Relaxed structures: CsBi2F7

The outermost plane of F on both faces of a (100) film of CsBi2F7 was replaced by H, Cl or Br. The film has 20 atoms in its cell. They relaxed, at the in-plane lattice that an earlier step gave it.

A (100) film of CsBi2F7, about 7 Å thick (on the ordered crystal's own axes), relaxed in PBEsol:
20
Lattice="11.8442 0 0 0 4.5335 0 0 0 19.3544" pbc="T T F"
F 3.876 2.267 6.438
F 7.968 2.267 6.438
Cs 5.922 0 7.171
F 0 2.267 7.362
Bi 2.313 2.267 7.893
Bi 9.532 2.267 7.893
F 2.551 0 7.96
F 9.293 0 7.96
F 4.161 2.267 9.176
F 7.683 2.267 9.176
F 1.761 2.267 10.178
F 10.083 2.267 10.178
F 3.371 0 11.394
F 8.473 0 11.394
Bi 3.61 2.267 11.461
Bi 8.235 2.267 11.461
F 5.922 2.267 11.992
Cs 0 0 12.183
F 2.046 2.267 12.916
F 9.799 2.267 12.916

A (100) film of CsBi2F7, about 7 Å thick (on the ordered crystal's own axes), with H for the outermost F, relaxed in PBEsol:
20
Lattice="11.8442 0 0 0 4.5335 0 0 0 19.4785" pbc="T T F"
H 2.714 2.267 6.073
H 9.13 2.267 6.073
F 0 2.267 6.852
F 2.381 0 7.703
F 9.463 0 7.703
Cs 5.922 0 7.768
Bi 2.112 2.267 7.789
Bi 9.732 2.267 7.789
F 4.23 2.267 8.387
F 7.614 2.267 8.387
F 1.692 2.267 11.092
F 10.152 2.267 11.092
Cs 0 0 11.711
Bi 3.81 2.267 11.69
Bi 8.034 2.267 11.69
F 3.541 0 11.775
F 8.303 0 11.775
F 5.922 2.267 12.627
H 3.208 2.267 13.405
H 8.636 2.267 13.405

A (100) film of CsBi2F7, about 7 Å thick (on the ordered crystal's own axes), with Cl for the outermost F, relaxed in PBEsol:
20
Lattice="11.8442 0 0 0 4.5335 0 0 0 19.4785" pbc="T T F"
Cl 3.736 2.267 5.914
Cl 8.108 2.267 5.914
F 0 2.267 7.377
Cs 5.922 0 7.512
Bi 2.236 2.267 7.979
Bi 9.608 2.267 7.979
F 2.414 0 8.129
F 9.43 0 8.129
F 4.186 2.267 9.121
F 7.658 2.267 9.121
F 1.736 2.267 10.357
F 10.108 2.267 10.357
F 3.508 0 11.349
F 8.336 0 11.349
Bi 3.686 2.267 11.499
Bi 8.158 2.267 11.499
Cs 0 0 11.967
F 5.922 2.267 12.101
Cl 2.186 2.267 13.564
Cl 9.658 2.267 13.564

A (100) film of CsBi2F7, about 7 Å thick (on the ordered crystal's own axes), with Br for the outermost F, relaxed in PBEsol:
20
Lattice="11.8442 0 0 0 4.5335 0 0 0 19.4785" pbc="T T F"
Br 3.71 2.267 5.732
Br 8.134 2.267 5.732
F 0 2.267 7.369
Cs 5.922 0 7.64
Bi 2.227 2.267 7.975
Bi 9.617 2.267 7.975
F 2.385 0 8.153
F 9.459 0 8.153
F 4.193 2.267 9.096
F 7.651 2.267 9.096
F 1.729 2.267 10.382
F 10.115 2.267 10.382
F 3.537 0 11.326
F 8.307 0 11.326
Bi 3.695 2.267 11.504
Bi 8.149 2.267 11.504
Cs 0 0 11.838
F 5.922 2.267 12.109
Br 2.212 2.267 13.746
Br 9.632 2.267 13.746
